Relaxed surfaces of MgZn8Fe17 (P4/m)

Miller indices refer to the conventional cell with roughly a = 10.4 Å, c = 3.0 Å. A slab's termination, or an adsorbate's site, needn't be the most stable one. Unless it was free, the lattice is the bulk crystal's, which may come from another functional.

A (100) slab (34 Fe, 2 Mg and 16 Zn atoms, net moment 90.7 μB), relaxed in r2SCAN:
52
Lattice="3.0268 0 0 0 20.8256 0 0 0 24.7328" pbc="T T F"
Mg 0 0.077 6.911
Zn 1.513 8.277 7.613
Zn 1.513 18.704 7.563
Fe 0 6.344 8.184
Fe 0 16.745 8.172
Fe 1.513 4.507 8.554
Fe 1.513 14.916 8.558
Zn 0 2.453 8.766
Zn 0 12.856 8.826
Zn 1.513 0.425 9.242
Zn 1.513 10.816 9.177
Zn 0 8.787 9.649
Zn 0 19.191 9.681
Fe 1.513 6.743 10.044
Fe 1.513 17.164 10.02
Fe 0 4.757 10.441
Fe 0 15.174 10.442
Fe 1.513 2.76 10.843
Fe 1.513 13.173 10.857
Fe 0 0.801 11.237
Fe 0 11.194 11.219
Fe 1.513 9.23 11.617
Fe 1.513 19.657 11.644
Fe 0 7.213 11.973
Fe 0 17.628 11.967
Fe 1.513 5.206 12.366
Fe 1.513 15.619 12.366
Fe 0 3.2 12.76
Fe 0 13.61 12.765
Fe 1.513 1.183 13.116
Fe 1.513 11.581 13.089
Fe 0 9.612 13.496
Fe 0 20.045 13.514
Fe 1.513 7.652 13.889
Fe 1.513 18.065 13.876
Fe 0 5.656 14.292
Fe 0 16.064 14.29
Fe 1.513 3.669 14.689
Fe 1.513 14.074 14.713
Zn 0 1.626 15.084
Zn 0 12.047 15.051
Zn 1.513 9.988 15.491
Zn 1.513 20.422 15.556
Zn 0 18.382 15.907
Zn 0 7.96 15.966
Fe 1.513 5.906 16.179
Fe 1.513 16.322 16.175
Fe 0 4.069 16.549
Fe 0 14.493 16.561
Zn 1.513 2.136 17.12
Zn 1.513 12.535 17.17
Mg 0 10.336 17.822

A (120) slab (51 Fe, 3 Mg and 24 Zn atoms, net moment 137.5 μB), relaxed in r2SCAN with the first 41 atoms held:
78
Lattice="3.0268 0 0 0 23.2837 0 0 0 30.0908" pbc="T T F"
Fe 0 13.37 11.493
Fe 1.513 21.673 11.616
Zn 0 6.684 11.817
Fe 1.513 15.198 11.999
Fe 0 0.347 12.249
Zn 0 17.199 12.416
Zn 1.513 8.688 12.539
Fe 1.513 2.328 12.717
Zn 1.513 19.252 12.895
Zn 0 10.742 13.018
Fe 0 4.31 13.185
Fe 1.513 12.743 13.435
Zn 0 21.256 13.617
Fe 1.513 6.267 13.818
Fe 0 14.571 13.941
Fe 1.513 23.224 14.224
Fe 0 8.209 14.445
Zn 1.513 16.477 14.42
Fe 0 1.861 14.698
Fe 1.513 10.135 14.986
Mg 0 18.627 15.045
Fe 1.513 3.835 15.105
Fe 0 12.11 15.392
Fe 0 5.762 15.646
Zn 1.513 20.777 15.67
Fe 1.513 14.03 15.867
Fe 0 22.683 16.15
Fe 1.513 7.703 16.273
Zn 0 15.998 16.473
Fe 1.513 1.228 16.656
Fe 0 9.661 16.906
Zn 0 3.229 17.073
Zn 1.513 18.002 17.195
Fe 1.513 11.642 17.374
Zn 1.513 5.282 17.552
Zn 0 20.055 17.675
Fe 0 13.623 17.842
Fe 1.513 22.056 18.092
Zn 0 7.286 18.274
Fe 1.513 15.58 18.475
Fe 0 0.6 18.597
Zn 0 20.638 7.235
Zn 1.513 22.656 7.769
Zn 0 1.332 8.319
Fe 0 18.334 8.72
Fe 1.513 3.293 8.969
Fe 1.513 20.242 9.143
Fe 0 5.11 9.374
Zn 1.513 7.093 9.713
Fe 1.513 13.924 9.695
Fe 0 22.183 9.781
Mg 0 9.342 10.017
Fe 0 15.835 10.081
Fe 1.513 0.801 10.321
Fe 1.513 17.814 10.484
Fe 0 2.752 10.786
Zn 1.513 11.444 10.899
Fe 0 19.766 11.005
Fe 1.513 4.721 11.235
Fe 1.513 9.249 18.855
Fe 0 17.488 19.092
Zn 1.513 2.512 19.207
Fe 0 11.218 19.305
Fe 1.513 19.39 19.604
Fe 1.513 13.17 19.771
Fe 0 21.393 19.99
Mg 0 4.624 20.071
Fe 0 15.074 20.317
Zn 1.513 6.874 20.377
Fe 1.513 23.281 20.412
Fe 0 8.858 20.715
Fe 1.513 17 20.946
Fe 1.513 10.674 21.122
Fe 0 18.935 21.502
Zn 0 12.631 21.771
Fe 1.513 20.89 21.797
Zn 1.513 14.585 22.338
Zn 0 16.603 22.856

A (121) slab (85 Fe, 5 Mg and 40 Zn atoms, net moment 231.2 μB), relaxed in r2SCAN:
130
Lattice="10.8438 0 0 1.6897 11.9254 0 0 0 27.0737" pbc="T T F"
Zn 9.015 1.243 7.527
Fe 9.28 8.203 7.472
Zn 10.119 10.677 7.484
Zn 9.909 3.705 7.688
Fe 4.783 7.229 7.795
Mg 0.907 1.47 7.918
Fe 5.848 9.421 7.865
Fe 6.669 11.815 7.947
Fe 10.755 6.218 8.002
Zn 1.541 4.187 8.125
Fe 5.704 2.43 8.152
Fe 11.667 8.446 8.23
Zn 1.75 10.801 8.248
Fe 6.295 5.054 8.418
Fe 7.179 7.379 8.679
Fe 2.455 6.469 8.835
Fe 8.047 9.763 8.844
Fe 7.049 0.331 8.952
Zn 3.431 1.564 9.046
Zn 4.216 11.089 8.983
Fe 7.788 2.801 9.076
Zn 3.946 4.128 9.13
Fe 3.292 8.715 9.092
Fe 8.568 5.188 9.28
Fe 9.484 7.447 9.701
Fe 10.292 9.762 9.816
Fe 4.805 6.407 9.919
Zn 9.36 0.243 9.951
Zn 10.049 2.733 10.067
Fe 5.64 8.75 10.106
Fe 6.521 11.092 10.214
Zn 10.943 5.213 10.279
Fe 5.598 1.559 10.376
Fe 11.89 7.589 10.489
Fe 6.293 4.015 10.554
Zn 0.915 0.309 10.717
Mg 1.744 2.891 10.695
Fe 1.75 9.887 10.66
Fe 7.115 6.421 10.937
Zn 2.607 5.401 11.096
Fe 7.966 8.803 11.145
Fe 8.82 11.185 11.236
Fe 7.829 1.724 11.341
Fe 3.354 7.764 11.435
Fe 4.095 10.064 11.547
Fe 8.559 4.119 11.562
Zn 3.307 0.535 11.651
Zn 4.163 2.988 11.793
Fe 9.405 6.462 11.948
Fe 10.318 8.802 12.097
Zn 4.931 5.425 12.219
Fe 11.126 11.131 12.248
Zn 10.151 1.641 12.358
Fe 5.647 7.873 12.41
Fe 6.447 10.206 12.544
Zn 10.853 4.142 12.551
Fe 5.664 0.624 12.683
Zn 0.956 6.592 12.835
Fe 6.426 3.011 12.875
Fe 1.862 8.979 13.009
Fe 2.591 11.265 13.121
Fe 7.253 5.388 13.224
Zn 1.695 1.691 13.294
Fe 7.955 7.828 13.43
Mg 2.535 4.25 13.537
Fe 8.801 10.213 13.537
Fe 7.958 0.673 13.644
Fe 8.66 3.113 13.85
Zn 3.374 6.809 13.779
Fe 4.167 9.161 13.953
Fe 4.896 11.446 14.065
Zn 4.113 1.908 14.239
Fe 9.487 5.489 14.198
Fe 10.249 7.876 14.391
Zn 5.06 4.358 14.522
Fe 11.155 10.219 14.53
Fe 10.266 0.628 14.664
Zn 5.762 6.86 14.715
Fe 6.476 9.295 14.826
Zn 10.982 3.076 14.854
Fe 7.284 11.624 14.976
Fe 6.507 2.038 15.126
Zn 0.906 5.512 15.281
Zn 1.762 7.965 15.423
Fe 7.354 4.381 15.512
Fe 2.663 10.362 15.527
Fe 1.715 0.737 15.639
Fe 8.084 6.776 15.733
Fe 8.783 9.241 15.838
Fe 9.636 11.623 15.929
Zn 2.462 3.1 15.977
Fe 8.798 2.079 16.137
Mg 3.325 5.609 16.379
Zn 4.154 8.191 16.357
Fe 5.008 10.539 16.413
Fe 9.62 4.486 16.52
Fe 4.023 0.911 16.585
Fe 10.315 6.942 16.697
Zn 4.97 3.288 16.794
Fe 11.082 9.333 16.86
Zn 5.863 5.767 17.007
Fe 11.962 11.675 16.967
Zn 6.553 8.257 17.123
Fe 11.108 2.094 17.155
Fe 7.31 10.664 17.258
Fe 6.429 1.053 17.373
Fe 7.345 3.312 17.794
Zn 1.123 4.372 17.944
Fe 8.125 5.7 17.998
Zn 1.638 6.936 18.027
Fe 3.467 11.711 17.982
Fe 8.864 8.169 18.121
Zn 2.543 9.337 18.091
Fe 2.614 2.032 18.239
Fe 9.555 10.663 18.23
Fe 8.734 1.122 18.395
Fe 9.618 3.446 18.656
Fe 4.246 0.054 18.844
Zn 5.009 9.625 18.826
Zn 3.528 4.313 18.949
Fe 10.209 6.07 18.921
Fe 5.158 2.283 19.072
Fe 10.934 8.61 19.126
Mg 4.162 7.03 19.156
Fe 11.754 11.005 19.209
Fe 0.286 1.271 19.279
Zn 6.004 4.795 19.386
Zn 6.898 7.257 19.546
Fe 6.632 0.297 19.601
Zn 7.484 9.749 19.589

A (100) slab (17 Fe, 1 Mg and 8 Zn atoms, net moment 45.3 μB), relaxed in r2SCAN with the first 10 atoms held:
26
Lattice="3.0268 0 0 0 10.4128 0 0 0 24.3303" pbc="T T F"
Fe 0 4.739 10.385
Fe 1.513 2.791 10.905
Fe 0 0.826 11.282
Fe 1.513 9.222 11.59
Fe 0 7.188 11.899
Fe 1.513 5.206 12.366
Fe 0 3.225 12.834
Fe 1.513 1.191 13.143
Fe 0 9.587 13.451
Fe 1.513 7.622 13.828
Mg 0 0.112 6.955
Zn 1.513 8.296 7.513
Fe 0 6.325 8.103
Fe 1.513 4.493 8.493
Zn 0 2.453 8.827
Zn 1.513 0.43 9.288
Zn 0 8.764 9.631
Fe 1.513 6.729 9.954
Fe 0 5.652 14.298
Fe 1.513 3.673 14.744
Zn 0 1.617 15.116
Zn 1.513 9.987 15.499
Zn 0 7.957 15.856
Fe 1.513 5.904 16.188
Fe 0 4.082 16.598
Zn 1.513 2.14 17.144

A (221) slab (85 Fe, 5 Mg and 40 Zn atoms, net moment 232.7 μB), relaxed in r2SCAN with the first 47 atoms held:
130
Lattice="12.0446 0 0 3.0424 11.654 0 0 0 25.8932" pbc="T T F"
Fe 6.767 2.282 10.852
Fe 5.69 0.114 11.022
Zn 6.337 7.223 11.097
Zn 7.521 9.532 11.069
Zn 5.36 4.802 11.203
Fe 4.308 2.475 11.308
Fe 3.172 0.262 11.416
Fe 5.004 9.705 11.477
Fe 3.917 7.447 11.594
Fe 2.891 5.126 11.719
Fe 1.863 2.791 11.836
Fe 0.698 0.539 11.905
Fe 14.62 9.941 11.975
Fe 13.592 7.606 12.091
Fe 12.566 5.285 12.217
Fe 11.479 3.027 12.334
Fe 10.269 0.817 12.395
Fe 12.175 10.257 12.502
Zn 11.123 7.931 12.607
Zn 8.962 3.2 12.742
Zn 10.146 5.509 12.714
Fe 7.75 0.964 12.789
Fe 9.716 10.45 12.958
Zn 6.372 3.314 13.073
Mg 7.481 5.779 13.074
Zn 8.589 8.243 13.075
Fe 5.246 1.107 13.19
Zn 4.816 6.048 13.435
Zn 6 8.357 13.407
Fe 7.212 10.593 13.36
Zn 3.839 3.627 13.541
Fe 2.786 1.3 13.647
Fe 3.483 8.53 13.815
Fe 4.693 10.741 13.754
Fe 2.396 6.272 13.932
Fe 1.37 3.951 14.057
Fe 12.386 1.616 14.174
Fe 14.264 11.018 14.243
Fe 13.099 8.766 14.313
Fe 12.071 6.431 14.429
Fe 11.045 4.11 14.555
Fe 9.958 1.852 14.672
Fe 11.79 11.296 14.733
Fe 10.654 9.082 14.84
Zn 9.602 6.755 14.945
Zn 7.441 2.025 15.08
Zn 8.625 4.334 15.052
Fe 4.696 5.229 7.413
Fe 2.521 0.758 7.516
Fe 3.7 2.945 7.482
Fe 4.537 10.113 7.612
Fe 3.529 7.632 7.718
Fe 2.359 5.379 7.771
Fe 1.25 3.114 7.867
Zn 13.047 7.882 7.944
Mg 10.315 8.084 7.888
Zn 14.049 10.26 7.85
Fe 12.149 0.886 7.97
Zn 11.89 5.551 7.973
Zn 9.361 5.486 8.065
Fe 10.794 3.218 8.189
Zn 11.545 10.474 8.289
Fe 9.708 1.041 8.358
Zn 7.619 8.53 8.389
Fe 8.278 3.306 8.558
Zn 6.871 5.984 8.634
Fe 7.176 1.192 8.729
Zn 8.993 10.625 8.655
Fe 5.778 3.563 8.971
Fe 6.474 10.827 9.136
Fe 4.642 1.36 9.157
Fe 5.335 8.577 9.264
Fe 4.388 6.277 9.458
Fe 3.349 3.98 9.577
Fe 2.192 1.718 9.662
Fe 4.082 11.113 9.705
Fe 3.015 8.804 9.752
Fe 1.983 6.51 9.887
Fe 12.946 4.233 10
Fe 11.757 1.994 10.097
Fe 13.694 11.398 10.176
Zn 11.595 6.747 10.322
Zn 12.629 9.106 10.258
Zn 10.435 4.414 10.406
Fe 9.252 2.13 10.457
Mg 8.928 6.978 10.472
Fe 11.245 11.586 10.602
Zn 7.853 4.519 10.689
Zn 10.133 9.362 10.685
Fe 9.255 11.461 15.159
Fe 8.18 9.261 15.298
Zn 4.831 2.191 15.473
Zn 7.104 7.015 15.481
Fe 6.747 11.631 15.54
Mg 6.036 4.562 15.692
Zn 4.516 7.144 15.745
Fe 5.699 9.426 15.685
Zn 3.366 4.816 15.831
Zn 2.335 2.459 15.877
Fe 1.276 0.167 15.967
Fe 3.188 9.567 16.045
Fe 2 7.324 16.153
Fe 12.965 5.031 16.258
Fe 10.902 0.458 16.408
Fe 11.946 2.742 16.366
Fe 12.753 9.911 16.52
Fe 11.613 7.637 16.587
Fe 10.603 5.313 16.798
Fe 9.616 2.958 16.894
Fe 8.515 0.664 16.98
Fe 10.274 10.133 16.993
Fe 9.167 7.93 17.159
Fe 7.768 10.398 17.389
Zn 5.956 0.937 17.513
Zn 8.132 5.489 17.523
Fe 6.662 8.29 17.579
Zn 7.363 2.973 17.816
Fe 5.236 10.528 17.793
Zn 3.379 1.111 17.859
Fe 4.113 8.368 17.955
Zn 5.579 6.108 18.068
Fe 14.793 10.627 18.134
Zn 1.915 3.643 18.204
Zn 3.011 6.002 18.189
Fe 13.596 8.386 18.193
Zn 0.837 1.268 18.309
Mg 4.657 3.494 18.266
Fe 12.457 6.056 18.298
Fe 11.428 3.704 18.45
Fe 10.36 1.374 18.517

A (211) slab (85 Fe, 5 Mg and 40 Zn atoms, net moment 231.2 μB), relaxed in r2SCAN with the first 47 atoms held:
130
Lattice="10.8438 0 0 -1.6897 11.9254 0 0 0 26.9589" pbc="T T F"
Fe 2.914 11.298 11.245
Zn 6.617 3.594 11.364
Fe 0.562 9.643 11.386
Fe 4.478 1.899 11.598
Fe 9.102 7.962 11.558
Fe 2.329 0.198 11.832
Zn 6.664 6.159 11.753
Fe 4.351 4.41 11.959
Fe 9.031 10.345 12.009
Fe 2.269 2.673 12.236
Fe 6.743 8.664 12.186
Zn -0.045 0.925 12.442
Fe 4.291 6.886 12.362
Fe 2.141 5.185 12.596
Fe 6.671 11.047 12.636
Zn 0.003 3.49 12.83
Fe 4.368 9.366 12.808
Fe 2.016 7.711 12.949
Zn 8.345 1.564 13.073
Zn -0.179 6.08 13.129
Fe 4.362 11.818 13.242
Mg 8.309 4.25 13.366
Fe 2.043 10.213 13.366
Fe -0.277 8.608 13.49
Zn 5.954 2.421 13.603
Zn 8.273 6.937 13.659
Fe 3.759 0.789 13.783
Zn 5.772 5.01 13.902
Fe -0.282 11.06 13.924
Fe 3.633 3.316 14.136
Fe 8.258 9.379 14.096
Zn 5.82 7.576 14.291
Fe 1.484 1.614 14.37
Fe 3.506 5.827 14.497
Fe 8.186 11.762 14.547
Fe 5.898 10.081 14.723
Fe 1.424 4.09 14.773
Fe 3.446 8.303 14.9
Zn 9.954 2.341 14.979
Fe 1.297 6.601 15.134
Fe 7.516 0.538 15.174
Fe 3.523 10.782 15.346
Zn 10.002 4.907 15.368
Fe 1.171 9.128 15.487
Zn 7.5 2.98 15.611
Zn -1.024 7.496 15.667
Fe 5.207 1.309 15.78
Zn -0.046 10.058 7.445
Fe 2.27 11.617 7.362
Fe 5.691 4.125 7.475
Zn 1.642 0.693 7.644
Fe 3.829 2.32 7.702
Mg 9.893 1.557 7.807
Fe 8.34 8.22 7.761
Zn 8.356 10.755 7.894
Zn 1.47 3.284 7.961
Fe 6.013 6.645 7.961
Fe 3.603 4.925 8.094
Zn 10.055 4.313 8.227
Fe 6.032 9.066 8.272
Zn 7.26 2.207 8.39
Zn 5.952 11.617 8.42
Fe 1.359 5.872 8.501
Fe 3.69 7.447 8.455
Fe 3.706 9.944 8.814
Fe 1.362 8.298 8.91
Zn 7.643 4.827 8.968
Fe 9.897 6.67 9.039
Fe 5.308 0.525 9.065
Fe 1.451 10.72 9.35
Fe 5.186 3.012 9.49
Fe -0.986 8.997 9.491
Fe 3.073 1.24 9.722
Fe 7.562 7.285 9.724
Fe 5.166 5.488 9.852
Zn -0.904 11.474 9.917
Fe 2.929 3.75 10.1
Fe 7.533 9.699 10.082
Zn 0.772 2.059 10.231
Fe 5.198 7.996 10.325
Fe 2.818 6.299 10.446
Zn 9.233 0.215 10.489
Mg 9.09 2.88 10.565
Zn 0.61 4.625 10.591
Fe 5.216 10.455 10.683
Fe 2.869 8.811 10.881
Zn 6.833 1.055 11.017
Fe 0.543 7.175 10.961
Zn 9.078 5.509 11.099
Fe 1.21 11.622 15.861
Mg 7.514 5.64 16.142
Fe -1.145 9.995 16.061
Zn 5.163 3.87 16.182
Fe 2.957 2.207 16.298
Zn 7.395 8.296 16.253
Fe 0.568 0.527 16.425
Zn 4.996 6.455 16.489
Fe 2.84 4.747 16.637
Fe 7.372 10.734 16.694
Zn 4.981 8.969 16.809
Fe 0.631 3.021 16.874
Fe 2.699 7.247 17.01
Fe 9.043 1.215 17.063
Fe 5.026 11.447 17.243
Fe 0.577 5.488 17.254
Fe 2.634 9.689 17.372
Fe 6.725 1.927 17.65
Zn 9.056 3.8 17.577
Fe 0.462 7.989 17.662
Fe 4.377 0.189 17.849
Fe 0.378 10.502 17.934
Fe 2.075 1.078 18.307
Fe 4.422 2.6 18.278
Zn 9.373 6.349 18.344
Zn 8.973 8.846 18.328
Fe 8.925 11.395 18.47
Zn 6.585 4.197 18.601
Fe 2.163 3.605 18.654
Zn 4.304 5.222 18.749
Fe -0.263 1.902 18.821
Zn 6.515 9.535 18.825
Fe 1.929 6.184 19.037
Mg 6.73 6.886 18.967
Fe 8.204 0.065 19.096
Zn 4.145 7.816 19.061
Fe 0.018 4.334 19.27
Fe 1.81 8.819 19.367
Zn 4.085 10.348 19.351
Fe 8.231 2.352 19.486
Fe 5.976 0.973 19.605

A (221) slab (85 Fe, 5 Mg and 40 Zn atoms, net moment 232.2 μB), relaxed in r2SCAN with the first 47 atoms held:
130
Lattice="12.0446 0 0 3.0424 11.654 0 0 0 25.885" pbc="T T F"
Zn 6.372 3.314 10.852
Mg 7.481 5.779 10.853
Zn 8.589 8.243 10.854
Fe 5.246 1.107 10.969
Fe 7.212 10.593 11.138
Zn 4.816 6.048 11.214
Zn 6 8.357 11.186
Zn 3.839 3.627 11.32
Fe 2.786 1.3 11.425
Fe 4.693 10.741 11.533
Fe 3.483 8.53 11.594
Fe 2.396 6.272 11.711
Fe 1.37 3.951 11.836
Fe 12.386 1.616 11.953
Fe 14.264 11.018 12.022
Fe 13.099 8.766 12.091
Fe 12.071 6.431 12.208
Fe 11.045 4.11 12.333
Fe 9.958 1.852 12.45
Fe 11.79 11.296 12.511
Fe 10.654 9.082 12.619
Zn 9.602 6.755 12.724
Zn 8.625 4.334 12.831
Zn 7.441 2.025 12.859
Fe 9.271 11.443 12.906
Fe 8.195 9.275 13.075
Zn 4.851 2.139 13.19
Mg 5.96 4.604 13.191
Zn 7.068 7.068 13.192
Fe 6.767 11.586 13.307
Zn 4.479 7.182 13.524
Fe 5.69 9.418 13.476
Zn 3.295 4.873 13.552
Zn 2.318 2.452 13.658
Fe 1.265 0.125 13.763
Fe 1.962 7.355 13.932
Fe 3.172 9.566 13.871
Fe 12.919 5.097 14.049
Fe 11.893 2.776 14.174
Fe 10.865 0.441 14.291
Fe 11.578 7.591 14.429
Fe 12.743 9.843 14.36
Fe 10.55 5.256 14.546
Fe 9.523 2.935 14.671
Fe 8.436 0.677 14.789
Fe 10.269 10.12 14.849
Fe 9.133 7.907 14.957
Fe 4.103 6.43 7.343
Fe 3.23 4.061 7.483
Fe 2.194 1.76 7.611
Fe 4.028 11.193 7.616
Fe 1.845 6.539 7.742
Fe 2.998 8.812 7.713
Fe 12.918 4.204 7.872
Fe 11.801 1.935 7.991
Zn 12.529 9.084 7.95
Zn 10.416 4.366 8.054
Zn 11.446 6.738 8.102
Mg 8.774 6.912 8.052
Fe 13.671 11.358 8.084
Fe 9.306 2.042 8.316
Zn 7.916 4.328 8.317
Zn 10.028 9.298 8.403
Fe 11.231 11.524 8.481
Fe 6.774 2.137 8.679
Zn 6.181 7.277 8.671
Fe 5.654 0.021 8.842
Zn 5.432 4.69 8.767
Zn 7.477 9.452 8.765
Fe 4.271 2.367 9.1
Fe 4.96 9.651 9.245
Fe 3.124 0.177 9.274
Fe 3.846 7.435 9.444
Fe 2.89 5.132 9.528
Fe 1.85 2.811 9.691
Fe 0.681 0.536 9.769
Fe 14.606 9.93 9.812
Fe 13.527 7.641 9.884
Fe 12.533 5.34 9.98
Fe 11.446 3.058 10.115
Fe 10.249 0.814 10.215
Fe 12.178 10.219 10.288
Zn 10.105 5.553 10.415
Zn 11.085 7.935 10.39
Zn 8.949 3.221 10.543
Fe 7.74 0.953 10.576
Fe 9.732 10.423 10.713
Zn 8.091 5.577 15.048
Zn 5.906 0.889 15.224
Zn 7.107 3.196 15.229
Fe 7.737 10.298 15.277
Fe 6.667 8.099 15.409
Zn 3.327 1.015 15.597
Zn 5.598 5.853 15.588
Fe 5.219 10.46 15.662
Mg 4.497 3.416 15.783
Fe 4.18 8.25 15.8
Zn 1.837 3.648 15.938
Zn 3.004 5.97 15.855
Zn 0.841 1.277 15.99
Fe 14.821 10.645 16.075
Fe 13.717 8.388 16.16
Fe 12.529 6.152 16.262
Fe 11.445 3.871 16.374
Fe 10.46 1.584 16.458
Fe 11.255 8.744 16.609
Fe 12.423 10.975 16.59
Fe 10.096 6.469 16.708
Fe 9.065 4.127 16.927
Fe 8.147 1.737 16.977
Fe 8.786 8.967 17.107
Fe 10.026 11.152 17.097
Fe 7.649 6.771 17.267
Fe 6.266 9.223 17.495
Zn 6.593 4.365 17.679
Fe 5.141 7.109 17.695
Zn 7.499 11.414 17.659
Zn 5.828 1.862 17.826
Fe 3.728 9.358 17.885
Zn 4.921 11.577 17.998
Fe 2.59 7.175 18.061
Zn 4.045 4.928 18.195
Zn 11.335 0.117 18.331
Zn 12.412 2.46 18.318
Zn 1.476 4.82 18.295
Fe 12.046 7.214 18.296
Fe 13.327 9.384 18.271
Mg 3.118 2.326 18.36
Fe 10.928 4.871 18.419
Fe 9.875 2.534 18.519

A (110) slab (34 Fe, 2 Mg and 16 Zn atoms, net moment 92.3 μB), relaxed in r2SCAN with the first 20 atoms held:
52
Lattice="3.0268 0 0 0 14.7259 0 0 0 28.5225" pbc="T T F"
Fe 1.513 3.975 11.71
Fe 0 11.227 11.669
Zn 1.513 1.273 12.157
Fe 0 8.433 12.268
Zn 1.513 12.884 12.727
Fe 0 5.631 12.929
Fe 1.513 10.105 13.325
Zn 0 2.946 13.476
Mg 0 0 14
Fe 1.513 7.363 14
Zn 0 11.78 14.523
Fe 1.513 4.621 14.674
Fe 0 9.095 15.07
Zn 1.513 1.842 15.272
Fe 0 6.293 15.731
Zn 1.513 13.453 15.842
Fe 0 3.499 16.33
Fe 1.513 10.751 16.289
Fe 1.513 8.037 16.741
Zn 0 0.523 16.945
Zn 0 4.386 7.243
Fe 1.513 11.868 7.483
Zn 1.513 9.114 7.809
Fe 0 1.723 7.939
Zn 1.513 6.191 8.316
Fe 0 13.596 8.439
Fe 1.513 3.429 8.932
Fe 0 10.735 8.971
Fe 1.513 0.647 9.427
Zn 0 7.875 9.527
Fe 1.513 12.403 10.046
Fe 0 5.097 10.128
Fe 0 2.366 10.526
Fe 1.513 9.606 10.64
Zn 0 14.185 11.087
Fe 1.513 6.71 11.244
Fe 1.513 5.112 17.394
Fe 0 12.359 17.478
Fe 1.513 2.344 17.929
Fe 0 9.654 17.887
Zn 0 6.83 18.478
Fe 1.513 14.016 18.568
Fe 0 3.973 19.044
Fe 1.513 11.301 19.086
Fe 0 1.105 19.529
Zn 1.513 8.585 19.626
Fe 0 12.97 20.199
Zn 1.513 5.504 20.364
Fe 1.513 2.761 20.527
Zn 0 10.334 20.83
Fe 1.513 0.046 21.072
Mg 0 7.42 21.664

A (211) slab (85 Fe, 5 Mg and 40 Zn atoms, net moment 231.4 μB), relaxed in r2SCAN with the first 47 atoms held:
130
Lattice="10.8438 0 0 -1.6897 11.9254 0 0 0 26.9295" pbc="T T F"
Fe 0.562 9.643 11.18
Fe 4.478 1.899 11.392
Fe 9.102 7.962 11.352
Zn 6.664 6.159 11.547
Fe 2.329 0.198 11.626
Fe 4.351 4.41 11.753
Fe 9.031 10.345 11.803
Fe 2.269 2.673 12.03
Fe 6.743 8.664 11.98
Zn -0.045 0.925 12.236
Fe 4.291 6.886 12.156
Fe 2.141 5.185 12.39
Fe 6.671 11.047 12.43
Zn 0.003 3.49 12.624
Fe 4.368 9.366 12.602
Fe 2.016 7.711 12.743
Zn 8.345 1.564 12.867
Zn -0.179 6.08 12.923
Fe 4.362 11.818 13.036
Mg 8.309 4.25 13.16
Fe 2.043 10.213 13.16
Fe -0.277 8.608 13.284
Zn 5.954 2.421 13.397
Zn 8.273 6.937 13.453
Fe 3.759 0.789 13.577
Zn 5.772 5.01 13.696
Fe -0.282 11.06 13.718
Fe 3.633 3.316 13.93
Fe 8.258 9.379 13.89
Zn 5.82 7.576 14.085
Fe 1.484 1.614 14.164
Fe 3.506 5.827 14.291
Fe 8.186 11.762 14.341
Fe 5.898 10.081 14.517
Fe 1.424 4.09 14.567
Fe 3.446 8.303 14.694
Zn 9.954 2.341 14.773
Fe 1.297 6.601 14.928
Fe 7.516 0.538 14.968
Fe 3.523 10.782 15.14
Zn 10.002 4.907 15.162
Fe 1.171 9.128 15.281
Zn 7.5 2.98 15.405
Zn -1.024 7.496 15.461
Fe 5.207 1.309 15.574
Mg 7.464 5.667 15.698
Fe 1.198 11.63 15.698
Zn -0.107 9.974 7.281
Zn 1.753 0.599 7.488
Fe 3.875 2.242 7.547
Mg 9.919 1.549 7.604
Fe 8.336 8.227 7.57
Zn 8.322 10.754 7.695
Zn 1.509 3.229 7.783
Fe 5.976 6.675 7.779
Fe 3.715 4.928 7.926
Zn 10.061 4.304 8.032
Fe 6.044 9.085 8.074
Zn 7.188 2.18 8.159
Zn 5.936 11.623 8.244
Fe 1.412 5.855 8.303
Fe 3.663 7.446 8.289
Fe 3.733 9.917 8.611
Zn 7.503 4.741 8.741
Fe 1.341 8.315 8.744
Fe -0.936 6.655 8.833
Fe 5.229 0.532 8.86
Fe 1.514 10.787 9.094
Fe 5.173 3.072 9.264
Fe -1.003 8.98 9.313
Fe 3.039 1.29 9.538
Fe 7.562 7.245 9.502
Fe 5.155 5.525 9.694
Zn -0.888 11.468 9.718
Fe 2.931 3.789 9.877
Fe 7.531 9.691 9.896
Zn 0.735 2.071 10.06
Fe 5.203 8.005 10.124
Zn 9.234 0.216 10.274
Mg 9.056 2.879 10.316
Fe 2.818 6.31 10.262
Zn 0.596 4.632 10.384
Fe 5.208 10.467 10.485
Fe 2.873 8.831 10.674
Zn 6.823 1.065 10.819
Fe 0.536 7.17 10.763
Zn 9.066 5.502 10.888
Fe 2.912 11.328 11.044
Zn 6.644 3.643 11.153
Fe -1.154 9.999 15.867
Zn 5.144 3.874 15.969
Fe 2.948 2.224 16.089
Zn 7.42 8.301 16.111
Fe 0.56 0.539 16.224
Zn 4.982 6.461 16.293
Fe 2.82 4.769 16.466
Fe 7.388 10.748 16.498
Zn 4.976 8.972 16.62
Fe 0.628 3.047 16.686
Fe 2.708 7.28 16.819
Fe 9.038 1.218 16.872
Fe 5.049 11.444 17.048
Fe 0.575 5.538 17.068
Fe 2.633 9.733 17.19
Zn 9.043 3.772 17.336
Fe 0.455 8.027 17.398
Fe 6.702 1.929 17.452
Fe 4.394 0.253 17.592
Zn 9.125 6.289 17.8
Fe 0.336 10.509 17.768
Fe 2.073 1.102 18.127
Fe 4.385 2.636 18.087
Zn 9.02 8.853 18.242
Zn 6.619 4.254 18.272
Fe 8.917 11.44 18.298
Fe 2.104 3.621 18.501
Zn 4.335 5.227 18.547
Fe 10.554 1.948 18.635
Zn 6.532 9.553 18.619
Mg 6.724 6.902 18.798
Fe 8.177 0.087 18.92
Fe 2.018 6.177 18.905
Zn 4.179 7.817 18.87
Fe -0.069 4.475 19.088
Fe 1.828 8.755 19.214
Fe 8.171 2.38 19.288
Zn 4.129 10.341 19.25
Fe 5.879 0.933 19.391
Fe -0.071 7.084 19.479
Fe 1.769 11.285 19.52
